Relaxed structures: amorphous SiO2/HfO2 with an oxide layer of 75% Ge and 25% W

Each slab has the added oxide between SiO2 below and HfO2 above. Learned potentials melted, quenched and relaxed it. DFT then relaxed only its middle, for up to 12 steps.

A slab (Ge6Hf24O114Si24W2), relaxed in r2SCAN:
170
Lattice="10.5 0 0 0 10.5 0 0 0 29" pbc="T T F"
O 6.88 1.986 5.029
O 9.453 3.037 5.019
O 0.9 5.006 5.122
O 8.8 5.603 5.243
O 7.811 8.13 5.264
O 8.746 0.333 5.402
O 3.539 5.602 5.42
O 6.226 5.941 5.522
Si 8.409 1.913 5.605
Si 9.922 4.499 5.639
O 1.839 7.519 5.633
O 4.389 0.881 5.681
O 4.967 3.49 5.728
Si 2.026 5.938 5.886
Si 7.684 6.596 5.865
O 2.057 10.131 5.934
Si 5.539 1.998 5.952
Si 4.941 5.082 6.039
O 10.185 8.838 5.952
Si 8.664 9.329 6.012
Si 1.22 8.806 6.376
Si 3.386 0.126 6.723
O 8.416 2.32 7.176
O 10.035 4.465 7.268
O 3.985 9.291 7.409
O 5.978 1.661 7.498
O 1.813 5.718 7.487
O 7.998 6.759 7.48
O 8.048 9.364 7.532
O 4.933 5.23 7.642
O 3.024 1.074 7.966
O 1.264 8.725 7.997
O 1.68 3.224 8.065
Si 0.859 4.606 8.182
O 5.887 7.891 8.191
Si 7.259 2.281 8.291
Si 7.469 8.053 8.332
Si 4.512 8.521 8.71
Si 2.78 2.386 8.86
O 6.748 3.732 8.86
Si 5.257 4.373 8.971
O 4.145 3.198 9.149
O 3.578 7.266 9.175
O 7.612 1.353 9.528
Si 1.129 9.177 9.539
O 0.479 0.157 9.552
O 0.491 4.846 9.755
O 7.83 8.031 9.901
O 4.893 9.462 9.976
O 5.125 5.398 10.236
O 2.033 2.134 10.271
O 0.314 8.029 10.359
O 2.462 9.361 10.44
Si 3.875 6.396 10.53
Si 0.706 1.299 10.702
Si 8.37 1.176 10.937
O 9.752 2.049 10.86
O 2.654 5.459 11.008
O 8.832 10.134 11.062
Si 1.142 4.962 11.236
Si 3.87 9.134 11.207
Si 8.035 8.758 11.338
O 4.082 7.559 11.65
Si 0.098 7.706 11.941
O 1.091 0.721 12.126
O 7.31 1.42 12.138
O 0.312 6.082 12.153
O 6.707 9.087 12.183
O 9.029 7.88 12.276
O 0.976 3.812 12.367
O 4.068 10.14 12.43
O 1.131 8.45 12.905
Hf 5.988 0.224 13.012
O 4.829 1.998 13.42
Hf 1.61 10.227 13.659
O 8.49 4.438 13.789
Hf 10.434 4.54 13.934
O 2.33 1.694 14.532
O 10.392 10.402 14.556
W 3.892 2.4 14.845
O 6.105 5.701 14.842
O 6.424 0.099 14.935
O 3.154 9.641 14.878
O 3.59 4.23 14.987
Ge 7.341 4.442 15.095
O 0.489 5.95 15.231
O 3.607 7.017 15.2
O 6.389 3.02 15.43
O 0.196 3.255 15.407
Ge 4.547 5.616 15.584
Si 3.028 8.392 15.804
Ge 9.739 0.118 16.107
O 8.553 1.395 16.267
O 4.457 1.584 16.333
O 1.469 8.256 16.278
Hf 6.606 1.248 16.455
O 8.303 4.901 16.48
Ge 0.685 6.764 16.709
O 9.131 9.114 16.731
Ge 0.226 2.643 16.99
O 0.501 0.935 17.084
O 3.845 8.686 17.247
O 4.499 5.376 17.307
O 9.875 6.84 17.907
O 1.548 3.383 18.029
O 1.783 6.226 18.084
O 6.691 10.156 18.107
O 9.611 3.093 18.329
O 6.865 3.294 18.276
Hf 8.23 4.76 18.413
O 7.306 6.729 18.524
Hf 8.435 8.602 18.473
O 1.805 9.886 18.482
Hf 3.215 4.566 18.588
W 3.311 9.02 18.946
O 4.059 2.806 18.953
O 9.14 10.422 19.182
O 4.192 7.556 19.581
O 4.399 10.297 19.608
Hf 0.507 6.602 19.765
Ge 6.217 10.267 19.818
Hf 5.717 3.207 19.861
Hf 0.5 3.304 19.858
O 9.777 5.024 19.913
Hf 5.891 6.57 19.927
Hf 0.365 10.114 19.91
O 4.608 5.019 19.996
O 9.824 8.209 19.994
O 1.2 1.452 20.34
O 1.84 4.827 20.307
O 1.915 8.365 20.317
O 6.868 8.634 20.279
O 6.691 1.36 20.377
O 7.079 4.872 20.369
O 0.557 3.157 22.011
O 5.808 3.162 22.02
O 0.555 6.661 22.012
O 5.808 6.662 22.019
O 0.558 10.162 22.016
O 5.809 10.165 22.019
O 3.088 3.164 22.207
O 8.336 3.164 22.213
O 3.087 6.662 22.211
O 8.337 6.665 22.219
O 3.088 10.161 22.21
O 8.338 10.167 22.214
Hf 1.973 1.411 22.492
Hf 7.222 1.415 22.503
Hf 1.975 4.91 22.494
Hf 7.225 4.914 22.504
Hf 1.975 8.412 22.495
Hf 7.226 8.416 22.502
Hf 4.559 3.162 23.602
Hf 9.813 3.162 23.6
Hf 4.561 6.661 23.603
Hf 9.815 6.662 23.603
Hf 4.561 10.162 23.602
Hf 9.812 10.164 23.602
O 0.61 1.413 23.972
O 3.416 1.414 24.018
O 5.858 1.412 23.979
O 8.667 1.415 24.027
O 0.611 4.91 23.968
O 3.416 4.912 24.024
O 5.859 4.913 23.978
O 8.669 4.913 24.029
O 0.611 8.407 23.971
O 3.416 8.413 24.025
O 5.859 8.412 23.975
O 8.669 8.418 24.029

A slab (Ge6Hf24O114Si24W2), relaxed in r2SCAN:
170
Lattice="10.5 0 0 0 10.5 0 0 0 30" pbc="T T F"
O 8.882 0.385 5.18
O 0.942 1.291 5.274
O 3.593 0.827 5.407
O 0.524 9.231 5.403
O 6.196 0.616 5.493
O 0.556 6.672 5.635
Si 10.387 0.167 5.76
O 2.601 3.229 5.916
Si 7.65 1.052 6.026
Si 2.325 1.642 6.017
O 7.774 2.646 5.973
O 9.667 4.363 6.132
O 2.803 8.039 6.139
O 5.389 7.23 6.322
Si 1.197 8.036 6.256
Si 4.857 0.524 6.391
O 7.023 5.058 6.396
O 4.294 5.002 6.727
Si 0.125 5.529 6.701
Si 8.195 3.984 6.752
Si 5.708 5.776 6.984
Si 4.173 8.086 7
Si 2.924 4.26 7.131
O 4.696 9.592 7.092
O 10.269 0.291 7.371
O 1.544 5.079 7.361
O 7.701 0.554 7.578
O 2.305 1.253 7.62
O 4.858 1.587 7.649
O 9.619 6.216 7.795
O 0.794 8.129 7.853
O 8.339 3.732 8.349
O 8.791 8.791 8.275
Si 8.999 10.402 8.281
Si 3.509 1.893 8.526
O 3.242 3.494 8.536
O 3.883 7.493 8.494
Si 9.894 7.629 8.531
O 5.988 5.991 8.572
Si 5.056 6.969 9.492
O 9.227 0.486 9.745
Si 8.546 3.715 9.943
O 3.578 1.339 10.042
O 5.926 8.236 10.023
O 9.968 7.27 10.098
O 10.072 3.254 10.35
O 7.605 2.483 10.522
O 8.267 5.207 10.547
O 4.316 6.158 10.662
Si 8.284 1.044 10.942
Si 8.961 6.56 11.165
O 7.241 10.345 11.233
Si 6.722 8.795 11.332
O 1.38 1.51 11.463
Si 2.976 1.228 11.55
O 7.938 7.753 11.585
Si 0.077 2.441 11.69
O 1.915 5.573 11.809
Si 3.452 6.066 12.017
O 9.345 1.444 12.125
O 3.33 10.236 12.12
O 9.873 6.081 12.413
O 3.578 2.36 12.543
O 5.633 8.856 12.516
O 3.373 7.563 12.649
O 0.385 3.607 12.771
Si 0.671 5.201 12.789
O 4.183 4.934 12.917
Si 4.077 9.007 12.901
O 6.849 5.997 13.261
Si 4.18 3.456 13.566
O 5.737 2.906 13.843
O 1.116 5.58 14.3
O 4.064 9.277 14.496
O 6.536 0.311 14.8
W 6.936 6.316 14.931
O 9.07 9.652 14.854
O 3.515 3.556 15.024
O 8.314 2.735 15.098
W 6.683 2.02 15.164
O 6.724 8.076 15.22
O 1.359 9.321 15.219
O 0.23 1.623 15.308
Ge 0.009 10.408 15.407
O 8.562 5.757 15.491
O 5.603 5.374 15.694
Ge 2.989 9.623 15.781
Ge 1.06 5.541 15.996
Hf 7.703 9.484 16.335
O 3.079 0.735 16.387
O 5.627 2.65 16.541
Hf 4.247 4.279 16.746
O 2.679 5.672 16.651
Hf 9.567 2.358 16.845
O 7.555 1.162 16.917
O 0.382 6.83 16.935
O 0.206 4.25 16.953
O 9.79 0.13 17.105
O 3.402 8.724 17.234
O 8.626 8.028 17.327
Hf 9.041 5.844 17.498
O 8.261 3.787 17.724
O 3.043 3.129 17.891
O 7.077 6.312 17.92
O 6.323 9.034 18.07
Hf 2.855 1.196 18.25
O 0.864 1.95 18.333
O 4.34 6.057 18.288
Hf 2.669 7.168 18.259
Hf 6.787 2.332 18.479
O 5.589 3.964 18.64
O 5.006 0.972 18.743
O 1.304 9.878 18.724
Ge 10.162 0.245 18.877
O 8.977 1.697 18.976
Ge 5.892 5.637 18.988
Hf 1.46 3.894 19.062
O 1.397 5.932 19.276
Hf 7.857 8.069 19.274
O 9.232 6.452 19.489
O 9.105 9.502 19.483
Hf 4.973 9.571 19.454
O 3.519 8.04 19.915
O 2.997 0.342 20.221
O 2.84 3.976 20.338
O 10.456 3.971 20.439
O 6.583 6.368 20.412
O 7.155 2.524 20.464
O 6.672 9.346 20.491
Ge 1.426 9.802 20.571
O 0.212 0.684 20.667
O 0.71 8.157 20.741
Hf 9.227 2.397 20.916
Hf 0.193 6.304 20.858
O 4.669 2.462 21.629
O 4.598 9.503 21.702
O 4.503 5.946 21.782
O 8.181 0.914 22.082
O 8.23 4.059 22.05
O 1.972 6.076 22.146
O 8.123 7.642 22.089
Hf 3.597 4.128 22.156
Hf 3.655 7.685 22.174
O 2.176 9.563 22.21
Hf 3.66 0.827 22.26
O 2.218 2.407 22.306
Hf 6.55 2.482 22.481
Hf 6.55 5.986 22.48
Hf 6.55 9.483 22.484
O 5.66 0.733 23.106
O 10.135 2.474 23.137
O 5.662 4.234 23.099
O 10.134 5.979 23.14
O 5.659 7.733 23.107
O 10.134 9.477 23.148
Hf 9.074 4.232 23.84
Hf 9.072 7.732 23.849
Hf 9.072 0.731 23.853
O 2.712 0.729 24.026
O 2.714 4.233 24.025
O 2.716 7.732 24.037
Hf 1.386 2.478 24.073
Hf 1.387 5.98 24.075
Hf 1.387 9.477 24.079
O 7.858 2.481 24.2
O 7.856 5.976 24.196
O 7.855 9.477 24.206
O 0.346 0.732 24.922
O 0.347 4.227 24.913
O 0.345 7.726 24.921

A slab (Ge6Hf24O114Si24W2), relaxed in r2SCAN:
170
Lattice="10.5 0 0 0 10.5 0 0 0 30" pbc="T T F"
O 8.595 2.858 5.419
O 0.786 3.398 5.595
O 10.207 0.818 5.684
O 5.875 2.416 5.741
O 2.65 5.409 5.758
O 3.262 2.797 5.894
Si 10.053 2.413 6.021
O 3.583 8.041 5.967
O 1.741 9.798 5.96
O 4.184 0.282 6.18
Si 7.246 3.088 6.32
Si 2.167 3.931 6.299
Si 4.482 1.883 6.425
O 9.866 8.601 6.378
O 5.073 6.066 6.532
Si 0.245 10.005 6.494
O 7.181 4.684 6.603
Si 3.532 6.531 6.571
O 7.477 7.368 6.569
Si 3.209 9.513 6.555
Si 6.567 6.095 7.106
Si 8.673 8.107 7.402
O 10.048 2.59 7.632
O 7.49 2.323 7.729
O 2.063 4.099 7.933
O 4.572 2.184 8.014
O 2.935 6.519 8.092
O 0.291 10.341 8.084
O 3.147 9.309 8.157
O 8.343 9.506 8.196
Si 8.811 2.454 8.652
O 6.499 6.269 8.727
O 8.938 7.068 8.671
Si 2.335 5.307 9.004
Si 9.527 10.202 9.094
Si 4.883 1.664 9.49
O 4.916 0.049 9.553
O 9.015 1.152 9.576
O 8.8 3.755 9.569
Si 3.695 9.489 9.649
Si 7.675 6.804 9.725
O 0.977 5.72 9.797
O 6.296 2.173 10.087
O 3.395 4.948 10.192
O 4.314 8.176 10.38
O 10 9.397 10.383
O 3.74 2.163 10.522
O 7.37 8.219 10.457
O 2.496 10.026 10.604
O 7.822 5.678 10.896
Si 8.567 4.232 11.085
Si 0.561 5.795 11.375
O 7.249 0.239 11.62
Si 6.778 1.796 11.6
O 9.992 4.629 11.749
O 0.005 7.251 11.747
Si 3.371 5.145 11.812
Si 7.304 9.121 11.826
O 7.838 3.02 11.922
Si 10.165 8.818 11.876
Si 4.526 7.956 11.991
Si 3.903 2.185 12.141
O 4.37 6.356 12.242
Si 2.401 10.045 12.239
O 1.88 5.574 12.275
O 5.451 1.865 12.544
O 5.96 8.525 12.531
O 3.65 3.736 12.584
O 8.719 8.897 12.619
O 0.856 9.655 12.625
O 2.895 1.035 12.728
O 3.381 8.84 12.74
O 5.783 5.177 14.381
O 7.619 0.225 14.791
O 0.782 4.659 15.23
O 0.83 7.638 15.195
O 2.437 9.884 15.242
O 3.248 6.125 15.264
O 8.345 4.286 15.434
Ge 7.172 5.518 15.408
O 10.298 0.204 15.468
O 7.905 7.08 15.564
Ge 4.599 5.079 15.692
W 1.486 6.07 15.904
Ge 0.844 9.345 15.893
W 8.53 0.22 16.215
O 4.796 0.993 16.285
O 3.95 3.657 16.346
Ge 3.515 10.301 16.555
O 9.524 8.89 16.698
O 5.972 5.551 16.849
O 8.496 1.906 16.85
Hf 9.482 3.786 16.998
Ge 8.888 7.309 17.03
O 0.509 2.559 17.1
O 10.078 5.979 17.062
O 4.411 9.03 17.371
O 7.322 9.941 17.435
O 1.504 9.085 17.501
O 2.659 1.038 17.617
O 2.054 5.793 17.601
Hf 4.327 2.261 17.709
O 7.802 7.199 18.424
O 8.152 4.282 18.489
Hf 5.932 9.249 18.634
Hf 1.104 2.029 18.833
O 5.313 3.829 18.944
O 10.241 0.408 18.976
Hf 6.51 5.5 18.997
O 5.038 0.546 19.095
O 0.152 4.011 19.092
O 5.357 7.276 19.139
O 10.272 7.559 19.122
O 2.872 2.942 19.195
Hf 1.033 5.923 19.385
Hf 1.026 9.295 19.383
O 2.219 7.759 19.854
O 2.338 0.222 20.162
O 7.702 9.299 20.218
O 7.91 2.191 20.392
Hf 9.031 3.876 20.43
O 2.706 5.438 20.419
Hf 8.91 0.523 20.535
Hf 4.017 3.872 20.511
Hf 8.787 7.541 20.468
Ge 4.033 0.39 20.623
O 7.797 5.696 20.587
Hf 3.945 7.201 20.556
O 10.413 2.161 20.941
O 4.747 9.207 20.897
O 5.179 5.55 20.981
O 10.312 5.705 21.015
O 10.213 9.181 21.046
O 4.677 2.014 21.096
O 3.847 0.382 22.642
O 9.097 0.388 22.636
O 3.843 3.885 22.639
O 9.092 3.887 22.637
O 3.846 7.385 22.642
O 9.095 7.379 22.639
O 1.123 0.38 22.837
O 6.375 0.382 22.828
O 1.121 3.882 22.842
O 6.37 3.882 22.829
O 1.123 7.376 22.84
O 6.372 7.382 22.83
Hf 0.008 2.131 23.123
Hf 5.257 2.131 23.12
Hf 0.006 5.629 23.129
Hf 5.256 5.632 23.119
Hf 0.01 9.129 23.122
Hf 5.256 9.132 23.123
Hf 2.594 0.379 24.227
Hf 7.844 0.382 24.219
Hf 2.595 3.879 24.228
Hf 7.841 3.881 24.22
Hf 2.594 7.378 24.229
Hf 7.841 7.38 24.221
O 3.887 2.131 24.593
O 6.694 2.131 24.646
O 9.135 2.134 24.592
O 3.89 5.632 24.596
O 6.694 5.632 24.645
O 9.136 5.631 24.6
O 3.888 9.134 24.599
O 6.695 9.132 24.647
O 9.136 9.134 24.589
O 1.445 2.13 24.654
O 1.447 5.629 24.66
O 1.445 9.128 24.652

A slab (Ge6Hf24O114Si24W2), relaxed in r2SCAN:
170
Lattice="10.5 0 0 0 10.5 0 0 0 29" pbc="T T F"
O 2.804 2.815 5.078
O 8.186 3.61 5.059
O 5.684 2.677 5.226
O 4.209 0.537 5.289
O 9.304 6.249 5.316
O 7.726 0.898 5.443
O 0.268 4.088 5.399
O 0.856 7.983 5.501
Si 4.201 2.12 5.651
Si 7.235 2.443 5.734
Si 9.264 4.665 5.733
O 8.827 8.846 5.742
O 6.186 9.282 5.722
O 3.549 8.567 5.809
Si 1.425 3.113 5.97
Si 9.853 7.605 6.052
Si 4.667 9.713 6.11
Si 7.643 9.903 6.135
O 0.707 1.694 6.364
Si 2.077 8.446 6.484
O 1.689 9.894 7.089
O 4.124 2.274 7.257
O 8.797 4.752 7.287
O 7.365 2.613 7.356
O 1.978 3.761 7.355
Si 0.971 0.713 7.646
O 2.145 7.383 7.717
O 10.065 7.369 7.678
O 4.688 10.034 7.698
O 7.71 10.076 7.746
Si 2.926 2.761 8.224
Si 7.881 3.848 8.274
O 10.11 0.345 8.409
O 1.993 1.491 8.654
Si 0.854 7.152 8.682
O 6.623 4.607 8.93
Si 8.711 10.241 9.008
O 3.637 3.59 9.347
Si 4.826 10.161 9.278
O 1.026 5.717 9.433
O 8.877 3.398 9.47
O 5.736 8.886 9.685
O 5.536 1.028 9.83
O 8.46 8.815 9.8
O 0.864 8.222 9.948
O 3.361 10.195 10.028
O 8.322 0.755 10.194
O 7.038 6.725 10.344
Si 6.493 5.23 10.429
Si 7.038 8.31 10.431
Si 3.857 3.964 10.879
O 4.956 5.153 10.901
Si 1.119 5.281 11.015
Si 8.948 3.761 11.053
Si 5.395 1.363 11.43
O 2.379 4.343 11.402
O 7.513 4.436 11.418
O 10.194 4.683 11.395
Si 1.273 8.092 11.538
O 4.453 2.656 11.596
Si 3.257 10.126 11.664
Si 8.33 1.136 11.759
O 9.23 2.446 11.933
O 2.758 8.623 11.891
O 1.267 6.562 11.96
O 6.827 8.735 11.978
O 6.816 1.545 12.133
O 4.777 10.492 12.093
O 0.284 8.91 12.495
O 2.384 0.623 12.654
O 8.845 0.015 12.769
O 4.783 5.5 13.627
Si 9.762 9.456 13.581
Ge 6.988 8.761 13.67
O 4.64 1.78 13.995
O 8.678 8.27 14.014
Ge 3.106 0.974 14.247
O 6.438 7.398 14.635
O 6.684 10.178 14.574
O 7.165 2.475 14.936
O 10.313 10.101 14.936
Ge 5.979 1.245 14.964
O 3.423 9.982 15.064
O 1.434 4.693 15.18
W 4.886 6.195 15.18
O 2.293 2.061 15.332
O 3.697 7.47 15.367
O 8.708 4.914 15.721
Hf 8.22 6.906 15.947
O 10.234 6.908 15.937
O 9.624 1.842 15.986
Ge 2.583 3.662 15.967
O 4.146 4.569 16.11
Hf 8.061 3.215 16.533
O 6.211 5.952 16.533
W 9.5 0.183 16.639
O 5.393 1.088 16.567
Ge 3.24 9.08 16.567
Hf 0.192 5.08 16.671
O 1.66 8.453 16.697
O 8.793 8.903 16.685
O 4.795 8.923 17.455
O 1.893 3.775 17.576
O 8.068 0.675 17.659
O 9.664 3.646 17.799
Hf 0.077 8.045 17.769
O 6.738 3.673 17.888
O 8.694 6.686 17.89
O 0.168 10.309 17.961
O 2.896 10.452 17.958
Hf 5.099 4.729 18.112
O 3.765 6.562 18.138
O 0.896 6.25 18.171
Hf 4.669 0.967 18.353
O 4.189 2.918 18.35
Ge 5.005 7.779 18.865
O 5.978 6.164 19.273
O 6.606 8.496 19.291
O 1.258 8.422 19.494
O 6.073 0.668 19.618
O 0.959 1.783 19.606
Hf 2.515 3.161 19.593
Hf 2.293 6.508 19.627
Hf 9.886 3.254 19.713
Hf 7.865 6.73 19.696
Hf 7.756 10.279 19.654
Hf 1.799 10.425 19.657
O 1.028 4.482 19.97
O 3.409 1.24 20.119
O 3.654 4.87 20.056
O 3.788 8.18 20.112
O 8.962 8.459 20.067
O 8.935 1.404 20.161
O 8.84 4.948 20.18
O 2.403 3.125 21.785
O 7.654 3.133 21.788
O 2.408 6.631 21.784
O 7.656 6.63 21.789
O 2.406 10.136 21.788
O 7.657 10.13 21.789
O 4.932 3.128 21.982
O 10.181 3.131 21.984
O 4.934 6.631 21.985
O 10.184 6.629 21.978
O 4.936 10.131 21.979
O 10.184 10.13 21.986
Hf 3.817 1.379 22.272
Hf 9.069 1.38 22.272
Hf 3.821 4.879 22.268
Hf 9.068 4.88 22.273
Hf 3.822 8.381 22.27
Hf 9.07 8.379 22.273
Hf 1.155 3.129 23.371
Hf 6.402 3.129 23.372
Hf 1.156 6.628 23.367
Hf 6.406 6.629 23.375
Hf 1.156 10.13 23.374
Hf 6.405 10.13 23.372
O 2.449 1.381 23.748
O 7.697 1.382 23.743
O 2.45 4.879 23.738
O 7.699 4.881 23.747
O 2.45 8.382 23.74
O 7.7 8.38 23.745
O 0.007 1.38 23.8
O 5.256 1.379 23.798
O 0.009 4.882 23.797
O 5.258 4.88 23.797
O 0.009 8.377 23.798
O 5.259 8.383 23.8

A slab (Ge6Hf24O114Si24W2), relaxed in r2SCAN:
170
Lattice="10.5 0 0 0 10.5 0 0 0 29" pbc="T T F"
O 7.322 1.73 5.015
O 6.641 9.567 5.094
O 9.236 10.458 5.123
O 0.609 8.67 5.239
O 7.77 4.581 5.332
O 7.495 7.1 5.28
O 1.306 0.767 5.483
O 10.034 6.24 5.546
Si 7.697 0.242 5.567
O 2.22 6.694 5.74
O 4.83 7.526 5.682
Si 6.352 8.117 5.826
Si 0.179 10.134 5.778
Si 7.357 3.101 5.921
Si 8.454 5.959 5.923
O 3.028 2.708 5.953
O 4.219 4.967 6.043
Si 0.727 7.261 6.04
Si 3.73 6.478 6.307
O 5.844 3.1 6.538
Si 1.938 1.7 6.655
Si 4.263 3.494 6.709
O 8.655 2.882 6.85
O 7.672 0.173 7.201
O 6.643 8.289 7.409
O 0.143 10.117 7.408
O 0.671 2.4 7.456
O 8.443 6.073 7.556
O 0.541 7.594 7.641
O 2.887 0.908 7.742
O 3.634 6.554 7.904
Si 9.725 2.888 8.037
Si 7.491 9.409 8.21
O 3.903 3.24 8.302
Si 0.024 8.908 8.489
O 8.899 8.753 8.64
O 10.012 4.357 8.672
Si 3.51 1.789 8.929
Si 9.094 5.624 8.996
O 4.761 0.954 9.405
O 9.469 1.913 9.377
Si 3.414 6.217 9.493
O 6.88 10.071 9.562
O 7.83 4.952 9.775
O 10.051 6.604 9.94
O 0.645 9.076 9.918
O 2.439 1.982 10.084
O 6.813 2.315 10.126
O 4.923 6.294 10.092
O 2.298 7.245 10.075
Si 6.118 0.829 10.234
O 2.814 4.867 10.257
Si 0.775 7.563 10.538
Si 7.421 3.708 10.75
Si 9.517 1.857 11.024
O 8.753 3.212 11.544
Si 2.082 1.922 11.641
O 6.277 4.401 11.632
Si 5.457 5.802 11.554
O 8.739 0.578 11.71
O 0.484 1.78 11.69
O 5.718 0.428 11.756
Si 2.784 4.803 11.905
O 6.31 7.059 12.065
O 0.649 7.873 12.1
O 2.908 0.74 12.388
O 2.566 3.281 12.352
O 4.167 5.434 12.457
O 1.631 5.64 12.658
Ge 4.544 0.751 13.014
Si 8.363 0.053 13.206
O 7.787 9.062 13.208
Si 1.506 7.146 13.263
O 2.994 7.812 13.461
Ge 7.02 7.549 13.568
O 7.353 1.073 13.942
O 5.085 2.172 13.867
O 8.296 6.414 13.901
O 9.711 0.075 14.183
O 4.617 10.047 14.261
O 7.163 3.962 14.61
O 0.672 7.258 14.613
Ge 4.145 8.417 14.643
O 5.699 7.579 14.729
O 10.054 4.254 14.92
Ge 8.564 5.088 15
W 6.543 2.351 15.109
O 2.564 2.429 15.752
W 10.057 0.035 16.003
O 0.971 9.53 16.126
Hf 1.041 3.667 16.224
O 3.344 8.343 16.201
O 10.363 1.829 16.343
O 7.823 1.863 16.332
O 1.867 5.454 16.306
O 5.335 2.529 16.428
Hf 1.41 7.318 16.429
O 8.673 9.519 16.538
O 8.169 5.556 16.594
Hf 3.511 2.111 17.391
O 4.915 0.167 17.886
O 10.455 7.276 17.896
O 2.022 3.3 18.029
O 10.108 3.973 17.965
O 10.098 0.274 18.141
O 2.434 0.493 18.111
Hf 8.918 2.18 18.107
O 4.451 4.454 18.111
O 2.567 7.28 18.269
Hf 3.523 9.227 18.371
Hf 8.635 5.545 18.493
O 7.818 7.448 18.469
O 7.592 3.628 18.711
O 4.973 7.359 18.655
Hf 8.587 9.31 18.662
Ge 3.657 5.912 18.812
O 7.683 0.696 18.885
Hf 5.84 0.347 19.649
Hf 5.814 4.023 19.632
Hf 1.026 0.502 19.695
Hf 0.943 3.751 19.7
O 2.06 5.509 19.728
Hf 0.892 7.32 19.696
O 1.887 9.131 19.711
Ge 6.403 7.384 19.751
O 7.061 5.716 19.936
O 5.009 2.193 19.963
O 9.916 2.169 19.976
O 6.968 9.076 19.996
O 9.977 5.666 20.098
O 9.883 9.005 20.132
O 4.431 9.44 20.143
O 1.972 2.127 20.248
O 4.569 5.54 20.29
O 0.559 0.397 21.797
O 5.808 0.397 21.786
O 0.557 3.895 21.793
O 5.806 3.9 21.787
O 0.559 7.4 21.792
O 5.807 7.396 21.785
O 3.28 0.4 21.979
O 8.533 0.398 21.986
O 3.276 3.897 21.978
O 8.531 3.899 21.986
O 3.281 7.398 21.986
O 8.529 7.401 21.981
Hf 4.396 2.149 22.266
Hf 9.648 2.149 22.278
Hf 4.394 5.647 22.268
Hf 9.644 5.651 22.272
Hf 4.397 9.15 22.266
Hf 9.649 9.148 22.277
Hf 1.815 0.397 23.378
Hf 7.06 0.396 23.372
Hf 1.81 3.896 23.376
Hf 7.057 3.897 23.373
Hf 1.81 7.397 23.377
Hf 7.057 7.397 23.371
O 5.764 2.15 23.739
O 5.76 5.648 23.743
O 0.512 5.652 23.744
O 5.764 9.149 23.74
O 0.516 2.149 23.754
O 2.96 2.148 23.795
O 8.205 2.148 23.799
O 2.955 5.644 23.797
O 8.203 5.65 23.796
O 0.518 9.147 23.752
O 8.206 9.146 23.799
O 2.961 9.151 23.796
